Relaxed structures from a DFT study of the hcp Ru(0001) / B20 PtAl(001) junction

They can include metastable forms and reference structures, such as a clean host or a free molecule. Learned potentials proposed many of the starting structures, and made any amorphous part.

One of the parted halves (32 Al and 32 Pt atoms), relaxed in r2SCAN with the first 24 atoms held:
64
Lattice="9.7549 0 0 0.1875 9.7513 0 0 0 33" pbc="T T F"
Pt 0.032 0.764 22.812
Pt 4.909 0.764 22.812
Al 4.033 3.212 22.811
Al 8.91 3.212 22.811
Pt 0.126 5.64 22.812
Pt 5.003 5.64 22.812
Al 4.127 8.088 22.811
Al 9.004 8.088 22.811
Pt 2.493 1.692 24.324
Pt 7.37 1.692 24.324
Al 1.618 4.13 24.332
Al 6.495 4.13 24.332
Pt 2.586 6.567 24.324
Pt 7.464 6.567 24.324
Al 1.712 9.005 24.332
Al 6.589 9.005 24.332
Al 0.05 1.69 25.252
Al 4.928 1.69 25.252
Pt 4.051 4.138 25.253
Pt 8.929 4.138 25.253
Al 0.144 6.566 25.252
Al 5.022 6.566 25.252
Pt 4.145 9.014 25.253
Pt 9.023 9.014 25.253
Al 2.448 0.717 17.136
Al 7.326 0.716 17.136
Al 2.543 5.592 17.136
Al 7.42 5.591 17.136
Pt 1.624 3.214 17.177
Pt 6.501 3.213 17.176
Pt 1.718 8.089 17.177
Pt 6.595 8.088 17.176
Al 4.045 3.242 17.826
Al 8.922 3.243 17.826
Al 4.138 8.118 17.826
Al 9.015 8.118 17.826
Pt 4.884 0.803 17.941
Pt 9.76 0.804 17.941
Pt 4.977 5.68 17.942
Pt 9.855 5.68 17.941
Pt 2.509 1.679 19.55
Pt 7.387 1.678 19.549
Al 1.6 4.148 19.486
Al 6.477 4.148 19.486
Pt 2.603 6.554 19.55
Pt 7.48 6.554 19.55
Al 1.693 9.024 19.486
Al 6.571 9.023 19.485
Al 0.062 1.677 20.374
Al 4.94 1.676 20.373
Pt 4.046 4.103 20.358
Pt 8.924 4.104 20.358
Al 0.156 6.552 20.373
Al 5.034 6.552 20.374
Pt 4.14 8.979 20.357
Pt 9.017 8.979 20.358
Al 2.479 0.771 21.937
Al 7.357 0.772 21.937
Pt 1.583 3.234 21.914
Pt 6.46 3.234 21.913
Al 2.573 5.647 21.937
Al 7.45 5.647 21.937
Pt 1.676 8.109 21.914
Pt 6.554 8.11 21.913
